Relaxed structures: C2/m CuAl(001) on C2/m Ni3Sn4(001)

1 cell of CuAl(001) on 1 of Ni3Sn4(001), with [010] along [010]; the film is strained by +1.7% and −0.5% in the plane and −0.4% along its normal. The learned potential PET-MAD placed the film on the substrate, for up to three pairs of terminations. DFT then relaxed up to 6 Å on each side of the interface, with the rest of the substrate held and the rest of the film rigid, and the same atoms of each slab alone.

The interface (15 Al, 15 Cu, 9 Ni and 12 Sn atoms), relaxed in r2SCAN+rVV10:
51
Lattice="4.0406 0 0 -2.0203 6.0676 0 0 0 43.2" pbc="T T F"
Sn 2.02 2.15 6.766
Ni 0 0.564 6.854
Sn -0.002 5.04 7.226
Ni -0.001 2.737 8.275
Sn 0 0.365 9.301
Sn 2.019 3.193 9.824
Ni 0 4.867 9.991
Ni 2.02 5.277 11.624
Sn 2.02 0.915 11.739
Sn 0 3.708 12.371
Ni 0 1.363 13.312
Sn 2.02 5.085 14.254
Sn 2.02 1.81 14.885
Ni 0 3.517 15.001
Ni 2.02 3.934 16.672
Sn 0 5.602 16.743
Sn -0.002 2.356 17.33
Ni 2.021 6.052 18.308
Sn 2.022 3.699 19.372
Sn 2.021 0.564 19.764
Ni 0.001 2.096 19.904
Cu 0.004 4.192 21.207
Cu 2.022 5.87 21.217
Al 0.002 1.941 22.397
Al 2.024 3.954 22.665
Al 0.001 5.991 22.902
Cu 2.022 2.036 24.084
Cu 0.002 3.709 24.167
Al 0.003 1.328 25.387
Cu 0.002 5.926 25.448
Al 2.022 4.46 25.49
Cu 2.023 2.083 26.709
Cu 0.003 3.748 26.786
Al 0.003 5.865 28.007
Al 0.003 1.838 28.23
Al 2.023 3.879 28.453
Cu 2.023 5.996 29.674
Cu 2.023 1.593 29.751
Cu 2.023 3.822 31.023
Al 0.003 5.287 30.994
Al 0.003 2.357 31.052
Cu 2.022 1.628 32.345
Cu -2.019 6.062 32.296
Al 2.019 3.781 33.532
Al 0.002 5.778 33.788
Al 0.001 1.767 34.029
Cu 0 3.917 35.312
Cu 2.02 5.475 35.377
Al 2.021 3.037 36.345
Al 2.019 0.248 36.515
Cu -0.002 1.654 36.496

The strained slab of C2/m CuAl(001) alone (15 Al and 15 Cu atoms), relaxed in r2SCAN+rVV10:
30
Lattice="4.0406 0 0 -2.0203 6.0676 0 0 0 28.8" pbc="T T F"
Cu 0 4.19 6.839
Cu 2.019 5.758 6.889
Al 0 1.881 7.902
Al 2.019 3.658 7.945
Al 2.023 0.002 8.318
Cu 0 3.705 9.639
Cu 2.019 2.039 9.654
Al -0.003 1.276 10.848
Al 2.019 4.428 10.912
Cu -0.004 5.885 10.908
Cu 2.018 2.046 12.173
Cu -0.002 3.711 12.25
Al -0.002 5.827 13.471
Al -0.002 1.801 13.694
Al 2.018 3.842 13.917
Cu 2.018 5.959 15.138
Cu 2.018 1.556 15.215
Al -0.002 2.32 16.516
Cu 2.018 3.785 16.487
Al -0.002 5.25 16.458
Cu 2.017 1.591 17.809
Cu 2.017 6.025 17.76
Al 2.014 3.744 18.995
Al -0.003 5.741 19.252
Al -0.004 1.73 19.493
Cu -0.005 3.88 20.776
Cu 2.015 5.438 20.841
Al 2.015 2.999 21.809
Al 2.014 0.21 21.979
Cu -0.006 1.617 21.96

The interface (15 Al, 15 Cu, 9 Ni and 12 Sn atoms), relaxed in r2SCAN+rVV10:
51
Lattice="4.0406 0 0 -2.0203 6.0676 0 0 0 43.2" pbc="T T F"
Sn 2.02 2.15 6.704
Ni 0 0.564 6.791
Sn -0.002 5.04 7.163
Ni -0.001 2.737 8.212
Sn 0 0.365 9.238
Sn 2.019 3.193 9.761
Ni 0 4.867 9.928
Ni 2.02 5.277 11.561
Sn 2.02 0.915 11.677
Sn 0 3.708 12.309
Ni 0 1.363 13.25
Sn 2.02 5.085 14.191
Sn 2.02 1.81 14.823
Ni 0 3.517 14.938
Ni 2.021 3.921 16.597
Sn 0.002 5.614 16.68
Sn 0.001 2.337 17.285
Ni -2.018 6.061 18.241
Sn 2.033 3.747 19.228
Ni 0.011 2.038 19.828
Sn 2.027 0.289 19.873
Cu 0.012 3.994 21.293
Cu 2.029 2.446 21.409
Al 0.011 1.55 22.417
Cu 2.033 0.072 22.586
Al 2.032 4.707 22.667
Cu 2.032 2.247 23.882
Cu 0.01 3.903 23.903
Al 0.012 6.01 25.131
Al 0.012 1.987 25.338
Al 2.031 4.042 25.588
Cu 0.013 0.085 26.788
Cu 2.033 1.75 26.865
Cu 2.033 3.979 28.137
Al 0.013 5.444 28.108
Al 0.013 2.515 28.166
Cu 0.013 0.141 29.41
Cu 2.033 1.806 29.486
Al 2.033 3.923 30.708
Al 0.013 5.964 30.93
Al 0.013 1.937 31.153
Cu 0.011 4.063 32.375
Cu 2.031 5.701 32.41
Al 2.031 0.406 33.73
Cu 0.009 1.858 33.661
Al 2.031 3.32 33.689
Cu 0.009 4.084 34.994
Cu 2.031 5.726 35.037
Al 0.005 1.873 36.217
Al 2.026 3.767 36.581
Al 0.009 6.015 36.595

The strained slab of C2/m CuAl(001) alone (15 Al and 15 Cu atoms), relaxed in r2SCAN+rVV10:
30
Lattice="4.0406 0 0 -2.0203 6.0676 0 0 0 28.8" pbc="T T F"
Cu 2.017 2.429 6.781
Cu -0.004 3.78 6.806
Al -0.004 1.477 7.797
Al 2.016 4.696 7.845
Cu 2.016 0.064 7.991
Cu 2.019 2.262 9.276
Cu -0.008 3.952 9.311
Al -0.005 6.054 10.525
Al -0.001 1.99 10.694
Al 2.009 4.087 10.929
Cu -0.002 0.112 12.171
Cu 2.018 1.777 12.248
Al -0.002 2.542 13.549
Cu 2.018 4.006 13.52
Al -0.002 5.471 13.491
Cu -0.002 0.168 14.792
Cu 2.018 1.833 14.869
Al 2.018 3.95 16.091
Al -0.002 5.991 16.313
Al -0.002 1.964 16.536
Cu -0.004 4.09 17.758
Cu 2.017 5.728 17.793
Cu -0.006 1.885 19.044
Al 2.017 0.433 19.113
Al 2.016 3.347 19.072
Cu -0.005 4.111 20.377
Cu 2.017 5.753 20.42
Al -0.01 1.9 21.6
Al 2.012 3.794 21.963
Al -0.005 6.042 21.978

The interface (15 Al, 15 Cu, 9 Ni and 12 Sn atoms), relaxed in r2SCAN+rVV10:
51
Lattice="4.0406 0 0 -2.0203 6.0676 0 0 0 43.2" pbc="T T F"
Ni 0 0.564 6.642
Sn 2.02 2.15 6.554
Sn -0.002 5.04 7.014
Ni -0.001 2.737 8.063
Sn 0 0.365 9.089
Sn 2.019 3.193 9.612
Ni 0 4.867 9.779
Ni 2.02 5.277 11.412
Sn 2.02 0.915 11.528
Sn 0 3.708 12.159
Ni 0 1.363 13.101
Sn 2.02 5.085 14.042
Sn 2.02 1.81 14.674
Ni 0 3.517 14.789
Ni 2.021 3.939 16.437
Sn 0.007 5.627 16.532
Sn 0.001 2.353 17.155
Ni 0.008 0.019 18.128
Sn 2.03 3.741 19.058
Sn 2.029 0.371 19.712
Ni 0.01 2.171 19.775
Al 0.009 4.03 21.343
Cu 2.028 2.476 21.464
Al 0.007 1.081 21.889
Cu 2.027 0.099 22.781
Cu 2.028 4.582 22.794
Al 2.023 2.227 24.005
Al 0.008 4.249 24.237
Al 0.006 0.222 24.558
Cu 0.003 2.356 25.698
Cu 2.028 4.005 25.734
Cu 0.006 0.164 27.048
Al 2.026 1.629 27.018
Al 0.006 4.767 27.076
Cu 0.006 2.393 28.32
Cu 2.027 4.058 28.396
Al 0.006 0.107 29.618
Al 2.027 2.148 29.84
Al 0.006 4.189 30.063
Cu 2.027 0.238 31.284
Cu 0.006 1.903 31.361
Cu 0.003 4.131 32.617
Al 2.026 5.578 32.606
Al 2.026 2.689 32.667
Cu 2.024 0.281 33.871
Cu 0.005 1.915 33.883
Al -0.001 3.995 35.181
Al 0.004 0.214 35.526
Al 2.023 2.069 35.627
Cu 2.022 4.228 36.65
Cu 0.005 5.851 36.712

The strained slab of C2/m CuAl(001) alone (15 Al and 15 Cu atoms), relaxed in r2SCAN+rVV10:
30
Lattice="4.0406 0 0 -2.0203 6.0676 0 0 0 28.8" pbc="T T F"
Cu 2.023 2.353 6.847
Al 0.005 3.747 6.842
Al 0 0.979 7.007
Cu 2.024 4.589 7.94
Cu 2.021 0.103 8.012
Al 2.019 2.232 9.311
Al 0.002 4.295 9.545
Al -0.003 0.224 9.79
Cu 0.001 2.364 10.986
Cu 2.025 4.012 11.035
Cu 0.003 0.182 12.315
Al 2.023 1.647 12.286
Al 0.003 4.785 12.344
Cu 0.003 2.411 13.587
Cu 2.024 4.076 13.664
Al 0.003 0.125 14.885
Al 2.024 2.166 15.108
Al 0.003 4.207 15.331
Cu 2.024 0.256 16.552
Cu 0.003 1.921 16.629
Al 2.023 2.707 17.935
Cu 0 4.149 17.884
Al 2.023 5.596 17.874
Cu 2.021 0.3 19.139
Cu 0.002 1.933 19.151
Al -0.004 4.013 20.448
Al 0.001 0.232 20.794
Al 2.02 2.087 20.895
Cu 2.019 4.247 21.917
Cu 0.002 5.869 21.979
